Relaxed structures: amorphous SiO2/HfO2 with an oxide layer of 50% B and 50% C

Each slab has the added oxide between SiO2 below and HfO2 above. Learned potentials melted, quenched and relaxed it. DFT then relaxed only its middle, for up to 12 steps.

A slab (B4C4Hf24O110Si24), relaxed in r2SCAN:
166
Lattice="10.5 0 0 0 10.5 0 0 0 30" pbc="T T F"
O 8.882 0.385 5.248
O 0.942 1.291 5.341
O 3.593 0.827 5.475
O 0.524 9.231 5.47
O 6.196 0.616 5.56
O 0.556 6.672 5.702
Si 10.387 0.167 5.828
O 7.774 2.646 6.041
O 2.601 3.229 5.983
Si 7.65 1.052 6.093
Si 2.325 1.642 6.084
O 9.667 4.363 6.199
O 2.803 8.039 6.207
Si 1.197 8.036 6.323
O 5.389 7.23 6.39
Si 4.857 0.524 6.458
O 7.023 5.058 6.464
Si 8.195 3.984 6.82
O 4.294 5.002 6.795
Si 0.125 5.529 6.769
Si 5.708 5.776 7.051
Si 4.173 8.086 7.067
Si 2.924 4.26 7.198
O 4.696 9.592 7.16
O 10.269 0.291 7.438
O 1.544 5.079 7.429
O 7.701 0.554 7.646
O 2.305 1.253 7.687
O 4.858 1.587 7.716
O 9.619 6.216 7.862
O 0.794 8.129 7.92
O 8.791 8.791 8.342
Si 8.999 10.402 8.348
O 8.339 3.732 8.416
Si 3.509 1.893 8.594
O 3.242 3.494 8.603
O 5.988 5.991 8.639
O 3.883 7.493 8.561
Si 9.894 7.629 8.599
Si 4.922 6.817 9.61
Si 9.073 3.817 9.844
O 9.131 0.357 9.893
O 0.165 3.46 9.886
O 3.425 1.064 9.979
O 10.187 7.479 10.165
O 5.497 2.902 10.279
O 8.988 5.283 10.488
O 4.014 5.857 10.514
O 5.633 7.953 10.524
C 5.95 3.846 10.772
O 8.277 2.891 10.906
Si 9.265 6.658 11.191
Si 0.935 3.56 11.347
O 6.406 4.796 11.256
Si 2.729 0.943 11.44
Si 8.79 10.419 11.421
O 1.788 4.929 11.494
O 1.81 2.254 11.579
O 7.879 7.257 11.595
O 7.322 9.75 11.553
O 1.703 10.126 11.562
Si 6.654 8.275 11.742
Si 3.276 5.488 11.901
O 9.92 9.34 11.903
B 0.753 9.319 12.042
Si 8.869 2.696 12.422
O 9.072 1.091 12.476
O 10.261 3.528 12.477
O 3.785 0.88 12.616
O 4.051 4.258 12.626
O 10.092 6.563 12.609
O 3.274 6.725 12.918
O 1.168 8.23 12.91
O 6.026 7.984 13.196
C 0.563 7.071 13.26
O 7.949 3.103 13.655
O 6.316 1.39 13.838
B 4.785 4.375 13.8
O 5.682 5.39 13.966
O 1.03 6.515 14.245
Hf 4.447 1.484 14.415
B 7.302 2.139 14.432
Si 5.95 6.906 14.449
Hf 2.86 7.735 14.646
O 4.566 3.419 14.734
O 2.893 9.802 14.696
C 2 0.178 15.123
O 2.294 1.385 15.091
O 7.324 6.916 15.305
O 4.644 7.362 15.313
O 0.859 10.247 15.572
O 7.648 1.961 15.72
O 7.311 9.379 16.057
O 1.71 4.383 16.166
O 4.867 0.835 16.303
O 1.9 7.624 16.382
Si 7.838 7.921 16.491
O 9.47 7.97 16.647
Hf 7.027 0.584 16.985
C 2.205 4.869 17.073
Hf 0.658 8.9 17.082
O 7.215 7.44 17.933
O 2.723 5.37 18.006
O 8.682 0.387 18.076
O 2.498 9.734 18.129
Hf 4.019 0.691 18.151
O 5.652 9.802 18.309
O 2.71 2.133 18.447
O 6.144 1.836 18.524
O 7.858 3.515 18.905
O 0.064 5.728 19.108
O 0.04 9.07 19.082
B 7.2 2.37 19.203
Hf 6.098 8.307 19.333
O 10.409 2.266 19.514
Hf 9.569 0.473 19.819
Hf 9.512 4.132 19.866
Hf 9.688 7.375 19.992
O 4.184 7.601 19.985
Hf 2.247 9.252 20.122
O 3.79 0.307 20.179
Hf 1.969 2.265 20.246
Hf 2.163 5.555 20.205
O 7.958 8.807 20.244
O 7.797 1.657 20.307
O 3.519 4.003 20.282
O 8.325 5.81 20.428
O 1.143 0.353 20.571
O 1.299 7.434 20.554
O 1.035 4.065 20.752
O 5.692 9.147 21.398
O 5.639 5.661 21.495
O 5.586 2.181 21.553
O 9.11 0.287 21.907
O 9.047 3.783 21.879
Hf 4.673 0.431 22.045
O 3.115 2.094 22.047
Hf 4.635 3.912 21.983
O 3.122 5.816 22.03
O 9.221 7.523 21.954
O 3.191 9.118 22.05
Hf 4.66 7.391 22.059
Hf 7.576 2.147 22.325
Hf 7.576 5.65 22.324
Hf 7.576 9.148 22.328
O 6.686 0.397 22.95
O 6.688 3.898 22.942
O 0.661 2.138 22.981
O 0.661 5.643 22.984
O 6.686 7.397 22.951
O 0.66 9.142 22.992
Hf 10.098 0.396 23.697
Hf 10.1 3.896 23.684
Hf 10.098 7.396 23.693
O 3.739 0.394 23.87
Hf 2.412 2.143 23.917
O 3.741 3.897 23.869
Hf 2.413 5.644 23.919
O 3.743 7.396 23.881
Hf 2.413 9.141 23.923
O 8.884 2.145 24.044
O 8.882 5.64 24.04
O 8.882 9.142 24.05
O 1.373 0.396 24.766
O 1.373 3.891 24.757
O 1.372 7.39 24.764

A slab (B4C4Hf24O110Si24), relaxed in r2SCAN:
166
Lattice="10.5 0 0 0 10.5 0 0 0 30" pbc="T T F"
O 8.595 2.858 5.444
O 0.786 3.398 5.62
O 10.207 0.818 5.709
O 5.875 2.416 5.766
O 2.65 5.409 5.783
O 3.262 2.797 5.919
Si 10.053 2.413 6.047
O 3.583 8.041 5.992
O 1.741 9.798 5.985
O 4.184 0.282 6.205
Si 7.246 3.088 6.346
Si 2.167 3.931 6.324
Si 4.482 1.883 6.45
O 9.866 8.601 6.403
Si 0.245 10.005 6.519
O 7.181 4.684 6.628
O 5.073 6.066 6.557
Si 3.532 6.531 6.597
O 7.477 7.368 6.594
Si 3.209 9.513 6.58
Si 6.567 6.095 7.131
Si 8.673 8.107 7.427
O 10.048 2.59 7.657
O 7.49 2.323 7.755
O 4.572 2.184 8.039
O 2.063 4.099 7.958
O 2.935 6.519 8.117
O 0.291 10.341 8.109
O 3.147 9.309 8.182
O 8.343 9.506 8.222
Si 8.811 2.454 8.677
O 8.938 7.068 8.696
O 6.499 6.269 8.752
Si 2.335 5.307 9.029
Si 9.527 10.202 9.119
Si 4.886 1.642 9.507
O 4.932 0.026 9.57
O 9.013 1.153 9.6
O 8.792 3.753 9.599
Si 7.671 6.813 9.746
Si 3.708 9.468 9.671
O 0.966 5.714 9.813
O 6.295 2.163 10.108
O 3.393 4.951 10.222
O 4.296 8.15 10.418
O 9.99 9.404 10.412
O 3.741 2.127 10.544
O 7.367 8.233 10.471
O 2.506 10.019 10.613
O 7.804 5.689 10.916
Si 8.551 4.251 11.106
Si 0.554 5.804 11.394
Si 6.774 1.801 11.621
O 7.254 0.249 11.677
O 9.97 4.652 11.782
O 0.004 7.262 11.754
Si 7.297 9.121 11.845
Si 3.363 5.131 11.851
Si 10.161 8.823 11.904
O 7.823 3.037 11.955
Si 4.514 7.933 12.032
Si 3.901 2.167 12.162
Si 2.397 10.028 12.239
O 1.869 5.561 12.284
O 4.374 6.332 12.303
O 5.948 8.527 12.536
O 5.453 1.869 12.574
O 3.626 3.708 12.595
O 8.71 8.902 12.644
O 0.859 9.66 12.633
O 0.157 2.026 12.737
O 2.917 0.999 12.764
O 3.37 8.831 12.777
C 0.043 2.556 13.759
O 10.389 3.109 14.779
O 6.803 9.9 14.961
O 7.575 4.676 15.25
O 7.413 2.356 15.279
C 7.505 3.517 15.282
O 10.256 8.989 15.452
C 6.478 10.114 16.046
O 1.67 4.818 16.231
O 1.55 1.523 16.305
C 9.68 9.438 16.345
B 2.17 0.565 17.046
B 2.759 4.963 17.009
Hf 0.883 3.195 17.141
O 3.53 6.069 17.137
O 6.184 10.316 17.149
O 9.024 9.902 17.214
O 3.497 0.544 17.328
O 8.783 6.865 17.314
O 9.465 3.455 17.444
O 6.256 6.794 17.419
B 7.507 6.788 17.354
O 1.317 10.085 17.614
O 3.002 3.808 17.829
B 1.616 8.982 18.395
O 2.91 8.573 18.617
Hf 4.364 6.81 18.732
O 0.436 8.455 18.91
O 0.657 2.169 18.99
Hf 4.28 10.314 19.024
O 5.408 1.645 19.141
O 0.48 5.003 19.057
O 5.404 4.92 19.163
Hf 9.776 6.712 19.249
O 5.419 8.594 19.19
O 8.461 1.401 19.259
Hf 4.235 3.305 19.39
Hf 9.358 3.345 19.413
O 8.328 5.329 19.631
Hf 9.339 10.086 19.6
O 8.38 8.225 19.737
O 3.066 6.058 20.013
O 2.844 0.558 20.062
O 2.651 3.343 20.604
Hf 6.82 1.501 20.684
Hf 1.435 1.673 20.777
O 7.799 3.235 20.815
Hf 6.688 4.936 20.767
Hf 1.539 5.124 20.805
Hf 6.632 8.645 20.798
O 0.094 0.063 21
O 7.852 10.28 20.963
O 0.106 6.613 21.088
O 5.875 6.788 21.123
O 5.378 10.328 21.063
O 5.355 3.311 21.15
O 0.103 3.388 21.16
O 8.846 1.576 22.747
O 8.84 5.076 22.748
O 3.595 1.571 22.753
O 3.592 5.074 22.75
O 3.594 8.574 22.753
O 8.843 8.568 22.75
O 0.871 1.569 22.949
O 6.123 1.571 22.939
O 6.119 5.071 22.941
O 6.121 8.571 22.941
O 0.869 5.071 22.953
O 0.871 8.564 22.951
Hf 5.005 3.32 23.231
Hf 10.257 3.32 23.234
Hf 5.005 6.821 23.23
Hf 10.255 6.817 23.24
Hf 5.005 10.321 23.235
Hf 10.258 10.318 23.234
Hf 2.342 1.568 24.338
Hf 7.592 1.571 24.33
Hf 2.343 5.068 24.339
Hf 7.589 5.07 24.332
Hf 2.342 8.567 24.34
Hf 7.59 8.569 24.332
O 3.635 3.319 24.704
O 8.883 3.322 24.703
O 3.639 6.821 24.707
O 8.884 6.819 24.712
O 3.636 10.323 24.71
O 8.884 10.323 24.701
O 1.194 3.319 24.765
O 6.442 3.32 24.758
O 1.196 6.818 24.771
O 6.443 6.821 24.756
O 1.194 10.316 24.763
O 6.444 10.321 24.758

A slab (B4C4Hf24O110Si24), relaxed in r2SCAN:
166
Lattice="10.5 0 0 0 10.5 0 0 0 30" pbc="T T F"
O 2.804 2.815 5.514
O 8.186 3.61 5.496
O 4.209 0.537 5.725
O 5.684 2.677 5.662
O 0.268 4.088 5.835
O 9.304 6.249 5.752
O 7.726 0.898 5.88
O 0.856 7.983 5.937
Si 4.201 2.12 6.087
Si 7.235 2.443 6.17
Si 9.264 4.665 6.169
O 3.549 8.567 6.245
O 8.827 8.846 6.178
O 6.186 9.282 6.158
Si 1.425 3.113 6.406
Si 9.853 7.605 6.488
Si 4.667 9.713 6.546
Si 7.643 9.903 6.571
O 0.707 1.694 6.8
Si 2.077 8.446 6.92
O 1.689 9.894 7.525
O 4.124 2.274 7.693
O 8.797 4.752 7.723
O 7.365 2.613 7.792
O 1.978 3.761 7.791
Si 0.971 0.713 8.083
O 10.065 7.369 8.115
O 4.688 10.034 8.134
O 2.145 7.383 8.153
O 7.71 10.076 8.182
Si 2.926 2.761 8.66
Si 7.881 3.848 8.71
O 10.11 0.345 8.845
O 1.993 1.491 9.09
Si 0.854 7.152 9.118
O 6.606 4.569 9.356
Si 8.641 10.458 9.436
Si 4.69 10.062 9.725
O 8.918 3.423 9.863
O 3.529 3.61 9.861
O 0.931 5.707 9.853
O 4.659 1.076 10.313
O 7.883 1.081 10.341
O 0.81 8.209 10.363
O 3.425 9.303 10.423
O 5.977 9.342 10.431
O 6.159 6.782 10.543
O 8.8 9.23 10.478
Si 6.484 5.246 10.821
Si 8.989 3.853 11.42
Si 3.775 3.968 11.406
Si 1.075 5.287 11.428
Si 6.052 8.08 11.465
O 5.24 4.606 11.618
O 7.914 5.076 11.587
O 0.031 4.119 11.75
Si 4.633 1.333 11.932
Si 7.683 1.359 11.937
O 2.585 4.939 11.854
Si 0.783 8.075 11.989
Si 3.525 9.139 12.055
Si 8.607 9.155 12.091
O 3.726 2.611 12.28
O 6.154 1.585 12.373
O 8.52 2.649 12.361
O 0.667 6.524 12.363
O 4.696 8.056 12.357
O 7.369 8.17 12.39
O 2.108 8.715 12.637
O 3.991 0.06 12.688
O 8.247 0.086 12.746
O 10.021 8.755 12.707
O 10.071 4.637 14.609
O 6.218 6.027 14.625
C 9.658 5.651 15.004
C 5.197 5.83 15.151
B 8.13 0.316 15.29
O 8.47 1.531 15.274
O 9.271 6.677 15.385
O 2.673 10.205 15.543
O 4.158 5.629 15.636
O 7.745 9.668 15.643
C 3.331 0.626 15.792
O 3.993 1.551 16.035
O 1.623 7.371 15.953
O 0.187 2.271 16.702
C 1.212 8.171 16.664
O 8.086 4.066 16.797
B 0.652 3.377 17.052
Hf 8.579 2.177 17.333
O 5.609 8.708 17.331
O 0.805 9.02 17.364
O 0.998 4.493 17.535
B 7.618 5.046 17.632
O 6.671 1.402 17.653
O 6.277 5.299 17.724
Hf 7.278 9.723 17.784
O 9.078 0.244 18.187
O 8.487 5.723 18.506
O 8.319 8.282 18.715
O 9.103 3.234 18.987
O 3.581 6.895 19.017
O 3.644 10.486 18.959
O 4.245 3.466 19.121
Hf 4.769 8.662 19.074
Hf 5.263 1.468 19.166
Hf 10.386 5.066 19.25
O 0.277 7.007 19.203
Hf 5.152 5.414 19.349
Hf 10.069 9.113 19.415
O 6.168 10.118 19.477
O 6.049 7.301 19.913
O 0.601 0.451 20.047
O 1.041 2.737 20.021
B 0.167 1.73 20.342
Hf 7.954 6.894 20.328
O 6.486 2.175 20.445
O 6.752 4.987 20.464
O 1.524 5.138 20.473
O 1.37 8.74 20.489
Hf 2.837 3.523 20.616
Hf 2.314 6.977 20.593
Hf 7.965 3.381 20.672
Hf 2.561 10.374 20.659
O 3.698 1.651 21.009
O 9.254 5.199 20.996
O 9.15 8.493 21.05
O 3.801 8.733 21.038
O 9.521 1.893 21.079
O 3.936 5.236 21.094
O 2.733 3.436 22.721
O 7.984 3.444 22.724
O 2.739 6.942 22.72
O 7.987 6.941 22.725
O 2.737 10.447 22.724
O 7.988 10.441 22.725
O 0.012 3.442 22.92
O 5.262 3.439 22.918
O 0.015 6.94 22.914
O 5.265 6.942 22.921
O 0.014 10.441 22.922
O 5.267 10.442 22.915
Hf 4.148 1.69 23.208
Hf 9.4 1.691 23.208
Hf 4.151 5.19 23.204
Hf 9.398 5.191 23.208
Hf 4.152 8.692 23.206
Hf 9.4 8.69 23.209
Hf 1.486 3.44 24.307
Hf 6.733 3.44 24.308
Hf 1.486 6.939 24.303
Hf 6.737 6.94 24.311
Hf 1.486 10.441 24.309
Hf 6.735 10.441 24.308
O 0.338 1.691 24.735
O 2.779 1.692 24.684
O 5.586 1.69 24.734
O 8.027 1.693 24.679
O 0.339 5.193 24.733
O 2.781 5.19 24.674
O 5.588 5.19 24.733
O 8.03 5.192 24.683
O 0.339 8.688 24.734
O 2.78 8.692 24.675
O 5.589 8.694 24.736
O 8.031 8.691 24.681

A slab (B4C4Hf24O110Si24), relaxed in r2SCAN:
166
Lattice="10.5 0 0 0 10.5 0 0 0 29" pbc="T T F"
O 7.322 1.73 5.013
O 6.641 9.567 5.092
O 9.236 10.458 5.121
O 0.609 8.67 5.237
O 7.77 4.581 5.33
O 7.495 7.1 5.278
O 1.306 0.767 5.481
O 10.034 6.24 5.544
Si 7.697 0.242 5.565
O 2.22 6.694 5.738
O 4.83 7.526 5.68
Si 6.352 8.117 5.824
Si 0.179 10.134 5.776
Si 7.357 3.101 5.919
Si 8.454 5.959 5.92
O 3.028 2.708 5.951
O 4.219 4.967 6.04
Si 0.727 7.261 6.038
Si 3.73 6.478 6.304
O 5.844 3.1 6.536
Si 1.938 1.7 6.653
Si 4.263 3.494 6.707
O 8.655 2.882 6.848
O 7.672 0.173 7.199
O 6.643 8.289 7.407
O 0.143 10.117 7.406
O 0.671 2.4 7.454
O 8.443 6.073 7.554
O 0.541 7.594 7.638
O 2.887 0.908 7.739
O 3.634 6.554 7.902
Si 9.725 2.888 8.035
Si 7.491 9.409 8.208
O 3.903 3.24 8.3
Si 0.024 8.908 8.486
O 10.012 4.357 8.67
O 8.913 8.852 8.77
Si 3.469 1.802 8.984
Si 9.083 5.654 8.986
O 8.851 2.114 9.178
O 6.572 9.791 9.447
Si 3.677 6.43 9.475
O 4.809 1.262 9.716
O 0.92 9.271 9.793
O 7.79 5.364 9.93
O 10.024 6.623 9.934
O 3.817 7.994 9.929
O 2.187 1.855 9.971
O 2.449 5.5 10.059
O 4.974 5.733 10.173
Si 5.93 0.343 10.462
Si 8.562 2.125 10.779
O 7.226 1.184 11.037
O 10.078 1.822 11.267
Si 1.199 1.866 11.269
Si 4.128 8.569 11.42
Si 1.211 9.323 11.421
Si 7.818 5.043 11.525
O 5.065 9.903 11.495
O 8.223 3.486 11.591
Si 2.173 4.878 11.569
Si 10.241 6.734 11.57
O 1.659 3.343 11.844
Si 4.973 5.818 11.8
O 1.377 0.371 11.924
O 0.042 8.295 11.973
O 2.623 8.746 11.972
O 0.985 5.84 12.095
O 8.886 6.075 12.209
O 3.626 5.043 12.334
O 6.38 5.189 12.274
O 4.885 7.385 12.251
O 4.95 2.32 12.824
C 5.352 2.778 13.801
O 7.203 8.211 14.147
C 6.222 8.76 14.375
O 5.214 9.322 14.588
O 5.746 3.259 14.793
O 7.315 0.943 14.875
O 0.665 6.427 15.04
O 9.742 0.67 15.06
O 4.063 5.884 15.255
O 2.582 4.102 15.426
C 3.312 5.003 15.352
B 8.513 1.005 15.518
C 10.241 5.927 15.53
O 2.082 9.428 15.502
O 9.308 5.403 15.987
O 4.301 1.175 16.132
Hf 0.295 9.895 16.139
Hf 6.212 1.517 16.536
O 9.547 8.499 16.455
Hf 3.739 9.74 16.458
O 8.361 1.423 16.871
O 4.613 8.113 17.102
O 5.747 0.147 17.926
O 5.74 2.844 17.941
O 7.324 7.558 18.144
O 0.215 10.275 18.11
O 2.903 10.42 18.09
O 0.289 2.742 18.233
O 0.685 7.12 18.199
Hf 9.458 8.197 18.435
B 7.54 6.278 18.527
Hf 3.957 1.629 18.6
O 3.192 3.508 18.681
O 6.503 5.453 18.692
Hf 5.175 7.234 18.695
Hf 9.31 1.484 18.757
O 3.573 6.032 18.814
O 8.852 6.065 18.919
O 8.379 9.868 19.086
O 8.499 3.749 19.208
B 9.284 4.824 19.408
B 3.567 4.736 19.52
Hf 6.501 3.398 19.726
O 7.582 1.624 19.824
Hf 1.387 3.112 19.82
Hf 1.684 6.808 19.834
Hf 1.512 10.086 19.819
Hf 6.595 10.305 19.793
O 2.505 1.4 20.02
O 2.67 8.494 19.982
O 5.443 8.586 20.102
O 5.158 1.474 20.195
O 4.82 4.524 20.238
O 10.405 4.84 20.164
O 0.023 8.479 20.248
O 10.493 1.336 20.35
O 2.396 4.873 20.361
O 1.117 3.168 21.922
O 6.366 3.173 21.915
O 1.119 6.674 21.921
O 6.367 6.67 21.913
O 1.119 10.17 21.925
O 6.368 10.171 21.915
O 3.837 3.171 22.107
O 9.091 3.172 22.114
O 3.841 6.672 22.114
O 9.089 6.674 22.109
O 3.84 10.174 22.107
O 9.093 10.171 22.115
Hf 4.956 1.423 22.394
Hf 10.208 1.422 22.406
Hf 4.954 4.921 22.396
Hf 10.204 4.925 22.4
Hf 4.957 8.423 22.394
Hf 10.209 8.422 22.405
Hf 2.37 3.17 23.504
Hf 7.617 3.171 23.501
Hf 2.37 6.671 23.505
Hf 7.617 6.671 23.5
Hf 2.375 10.171 23.506
Hf 7.62 10.17 23.501
O 1.076 1.423 23.882
O 3.52 1.422 23.923
O 6.324 1.424 23.868
O 8.765 1.421 23.927
O 1.073 4.926 23.873
O 3.515 4.917 23.925
O 6.32 4.922 23.872
O 8.763 4.924 23.924
O 1.078 8.421 23.88
O 3.521 8.425 23.924
O 6.325 8.422 23.869
O 8.766 8.419 23.928

A slab (B4C4Hf24O110Si24), relaxed in r2SCAN:
166
Lattice="10.5 0 0 0 10.5 0 0 0 30" pbc="T T F"
O 2.17 0.05 5.508
O 4.675 0.869 5.534
O 9.89 1.242 5.468
O 7.197 1.579 5.71
O 4.207 8.718 5.87
O 5.341 3.475 5.989
Si 3.661 10.243 6.138
Si 0.76 0.581 6.161
O 4.379 6.017 6.247
Si 5.706 1.906 6.253
O 2.787 3.875 6.35
Si 8.631 1.666 6.461
Si 4.265 4.461 6.702
Si 4.683 7.5 6.86
O 0.191 9.733 6.868
O 8.65 3.185 7.05
O 0.354 4.46 7.018
O 1.183 1.843 7.086
O 6.298 7.531 7.122
Si 1.56 3.396 7.297
O 8.454 5.859 7.425
O 8.646 0.603 7.703
Si 9.352 4.511 7.654
O 3.704 10.429 7.763
O 5.608 1.663 7.87
Si 7.62 7.162 8.009
O 8.622 8.437 8.006
Si 9.533 9.768 8.01
O 3.813 7.754 8.216
O 4.452 4.374 8.327
Si 4.726 0.668 8.793
O 2.054 3.38 8.843
O 9.582 4.357 9.25
O 10.418 9.893 9.335
Si 3.245 4.32 9.446
O 2.564 5.79 9.443
O 7.115 6.83 9.523
O 5.63 10.023 9.515
Si 3.318 7.2 9.643
O 3.895 1.453 9.932
O 0.02 6.768 10.177
Si 10.039 5.246 10.509
O 4.62 6.942 10.542
O 2.26 8.126 10.452
Si 0.202 10.447 10.814
O 3.799 4.047 10.943
Si 6.193 6.949 10.859
O 9.551 1.088 10.98
O 1.716 0.484 11.057
Si 5.844 9.927 11.133
Si 0.88 7.69 11.223
Si 3.262 0.886 11.332
O 0.636 4.465 11.426
O 6.942 0.56 11.482
O 6.424 8.445 11.528
O 7.687 3.101 11.573
O 8.846 5.474 11.555
O 0.129 9.059 11.701
Si 8.201 1.544 11.784
O 6.419 5.643 11.816
O 4.358 10.234 11.783
Si 7.645 4.625 12.192
O 3.236 2.041 12.458
Si 3.6 3.622 12.507
O 1.156 6.769 12.545
Si 1.037 5.166 12.854
O 2.444 4.497 13.23
O 8.673 1.322 13.284
O 4.872 3.853 13.476
O 7.888 4.533 13.805
O 10.488 4.912 14.065
O 8.359 7.939 14.074
C 7.672 8.854 14.192
O 6.96 9.775 14.317
O 6.065 2.139 14.538
B 5.362 3.277 14.635
O 5.582 6.782 14.732
Si 9.151 4.462 14.864
O 2.522 8.328 14.929
Hf 7.87 1.488 15.026
C 1.787 9.215 14.98
O 1.054 10.136 14.991
O 9.241 2.899 15.424
C 5.91 6.537 15.803
O 5.225 3.958 15.863
O 8.875 0.133 16.177
O 8.816 5.103 16.293
O 3.575 2.622 16.797
O 6.277 6.343 16.887
O 7.203 2.086 17.016
B 4.56 3.555 17
O 1.432 1.7 17.055
Hf 0.151 0.237 17.385
O 0.918 8.951 17.429
O 6.2 9.498 17.429
B 2.414 2.488 17.518
Hf 8.64 3.475 17.602
Hf 7.604 0.259 17.821
O 4.795 4.078 18.269
O 9.329 1.654 18.468
O 2.304 3.175 18.71
O 9.117 9.65 18.651
O 10.242 4.364 18.81
O 4.438 7.098 18.831
O 7.509 4.355 18.873
Hf 6.112 5.695 19.102
O 9.612 6.521 19.13
O 1.71 6.673 19.13
Hf 0.517 8.218 19.227
Hf 5.573 8.712 19.17
O 4.427 0.339 19.38
O 0.926 0.09 19.48
O 6.94 7.401 19.534
C 10.02 5.444 19.567
O 6.783 0.35 19.791
B 5.536 0.921 20.001
Hf 3.907 3.501 20.218
Hf 0.981 3.391 20.339
Hf 9.48 0.206 20.388
Hf 3.157 6.843 20.416
O 2.138 8.624 20.553
Hf 2.814 10.495 20.649
O 2.471 4.808 20.696
O 5.024 5.23 20.742
O 2.507 2.02 20.839
O 5.308 2.011 20.793
O 10.334 5.189 20.797
O 4.653 8.843 20.947
O 10.257 1.958 20.978
O 10.073 8.928 20.956
O 3.679 0.087 22.563
O 8.929 0.085 22.556
O 3.688 3.58 22.562
O 8.939 3.574 22.558
O 3.681 7.09 22.566
O 8.933 7.084 22.558
O 6.216 3.582 22.75
O 0.957 0.085 22.757
O 6.207 0.083 22.758
O 0.966 3.582 22.75
O 0.959 7.084 22.757
O 6.208 7.085 22.759
Hf 5.094 1.834 23.045
Hf 10.345 1.834 23.042
Hf 5.099 5.331 23.046
Hf 10.35 5.33 23.041
Hf 10.344 8.835 23.043
Hf 5.092 8.835 23.051
Hf 2.428 0.085 24.147
Hf 7.68 0.083 24.143
Hf 2.432 3.582 24.144
Hf 7.683 3.579 24.141
Hf 2.43 7.084 24.148
Hf 7.683 7.082 24.143
O 3.723 1.835 24.519
O 8.973 1.829 24.516
O 3.726 5.333 24.515
O 8.977 5.328 24.509
O 3.721 8.839 24.523
O 8.973 8.834 24.513
O 1.28 1.837 24.572
O 6.532 1.835 24.571
O 1.286 5.331 24.57
O 6.538 5.33 24.571
O 1.28 8.835 24.57
O 6.533 8.833 24.573

A slab (B4C4Hf24O110Si24), relaxed in r2SCAN:
166
Lattice="10.5 0 0 0 10.5 0 0 0 30" pbc="T T F"
O 2.688 8.373 5.45
O 8.114 7.74 5.547
O 5.634 8.903 5.489
O 8.917 5.226 5.782
O 0.233 7.231 5.771
O 9.83 2.774 5.994
O 2.514 5.866 6.119
O 7.098 3.295 6.198
Si 9.237 6.753 6.209
Si 4.132 8.754 6.151
O 1.936 1.716 6.27
Si 1.753 7.309 6.297
Si 7.04 8.724 6.293
O 4.945 4.82 6.44
O 4.581 2.198 6.459
Si 8.638 3.799 6.495
O 7.721 10.191 6.513
Si 0.407 1.832 6.821
O 3.812 10.216 6.759
O 10.269 0.332 6.866
Si 5.612 3.394 6.863
Si 3.354 1.25 6.971
Si 3.883 5.871 7.015
O 4.424 7.41 7.039
Si 8.854 0.055 7.625
O 9.16 6.843 7.832
O 6.888 8.104 7.815
O 1.863 7.658 7.916
O 8.757 3.938 8.122
O 0.353 2.418 8.36
O 5.857 0.373 8.495
O 3.043 1.366 8.539
O 8.46 1.379 8.475
O 5.71 3.415 8.467
O 3.432 5.638 8.57
Si 8.254 7.881 8.687
O 9.001 9.326 8.67
Si 9.342 2.672 8.953
Si 2.546 6.866 9.194
B 5.957 10.409 9.614
Si 5.42 3.421 10.021
Si 2.953 1.702 10.112
O 8.057 7.214 10.126
O 1.241 6.622 10.152
O 3.581 7.593 10.28
O 3.89 3.002 10.375
O 9.519 2.897 10.525
O 5.761 4.904 10.576
O 1.5 1.935 10.788
O 5.985 9.935 10.834
O 3.553 0.424 10.923
O 6.396 2.392 10.857
O 9.806 0.401 11.159
Si 10.492 1.88 11.349
Si 0.869 7.202 11.632
Si 8.451 7.065 11.688
O 0.528 8.787 11.849
Si 4.731 10.357 11.85
Si 3.727 7.483 11.919
O 9.95 6.464 11.991
Si 5.953 5.297 12.132
O 8.465 8.612 12.212
Si 9.708 9.667 12.22
O 7.357 6.092 12.38
Si 6.35 2.302 12.492
O 4.75 6.339 12.473
O 2.253 7.056 12.494
O 4.24 8.946 12.49
O 5.293 1.057 12.814
O 2.39 4.095 12.841
O 10.359 2.265 12.918
O 5.92 3.847 12.95
O 7.752 1.885 13.153
O 9.558 10.419 13.662
Si 9.203 1.517 13.813
C 2.784 4.32 13.908
O 3.183 4.521 14.982
O 0.671 7.542 15.114
O 9.246 1.92 15.338
C 10.136 7.256 15.56
O 3.706 8.066 15.695
O 4.183 1.494 15.791
O 9.08 6.997 15.967
C 3.262 1.906 16.344
C 2.981 8.751 16.267
B 8.938 2.805 16.364
O 9.855 3.855 16.484
O 2.247 9.473 16.831
O 2.305 2.321 16.878
O 7.842 2.622 17.101
B 6.584 7.74 17.103
O 6.666 8.999 17.134
O 0.931 5.463 17.341
O 6.436 6.501 17.277
B 0.207 4.321 17.429
O 0.399 3.585 18.616
O 6.058 0.785 18.844
O 3.228 7.696 18.84
O 0.777 0.651 18.922
O 8.582 0.679 18.905
O 5.964 4.161 18.853
O 0.678 7.833 18.868
O 3.264 0.694 18.964
Hf 7.232 2.489 19.032
O 3.016 4.2 19
O 8.494 4.303 18.988
Hf 1.903 6.073 19.017
O 8.217 7.702 18.997
Hf 7.233 5.808 19.147
Hf 7.308 9.659 19.079
Hf 1.955 2.344 19.289
Hf 1.864 9.472 19.291
O 5.685 9.245 20.251
Hf 4.669 0.722 20.377
Hf 4.547 4.191 20.356
O 0.436 5.842 20.378
O 5.672 6.129 20.372
Hf 9.751 7.689 20.386
Hf 9.868 0.698 20.451
Hf 9.83 4.107 20.457
Hf 4.397 7.685 20.497
O 5.693 2.474 20.629
O 0.548 2.431 20.782
O 8.451 2.44 20.817
O 0.452 9.429 20.752
O 3.226 2.43 20.889
O 3.148 5.988 20.875
O 8.44 5.953 20.907
O 3.166 9.425 20.896
O 8.428 9.48 20.86
O 4.338 0.693 22.549
O 9.587 0.695 22.548
O 4.333 4.203 22.546
O 9.584 4.195 22.548
O 4.339 7.695 22.546
O 9.588 7.698 22.545
O 1.811 0.697 22.743
O 7.061 0.695 22.739
O 1.808 4.196 22.743
O 7.058 4.196 22.742
O 1.814 7.698 22.738
O 7.063 7.697 22.745
Hf 2.924 2.447 23.032
Hf 8.175 2.446 23.032
Hf 2.927 5.947 23.03
Hf 8.175 5.947 23.031
Hf 2.93 9.447 23.032
Hf 8.18 9.447 23.033
Hf 0.342 0.694 24.131
Hf 5.595 0.694 24.13
Hf 0.338 4.195 24.132
Hf 5.587 4.197 24.129
Hf 0.345 7.696 24.127
Hf 5.592 7.696 24.132
O 9.547 2.447 24.505
O 4.298 2.452 24.501
O 4.295 5.949 24.506
O 9.548 5.949 24.502
O 4.303 9.445 24.506
O 9.554 9.448 24.505
O 1.488 2.445 24.559
O 6.738 2.445 24.555
O 1.488 5.947 24.553
O 6.737 5.945 24.556
O 1.494 9.445 24.555
O 6.744 9.448 24.557
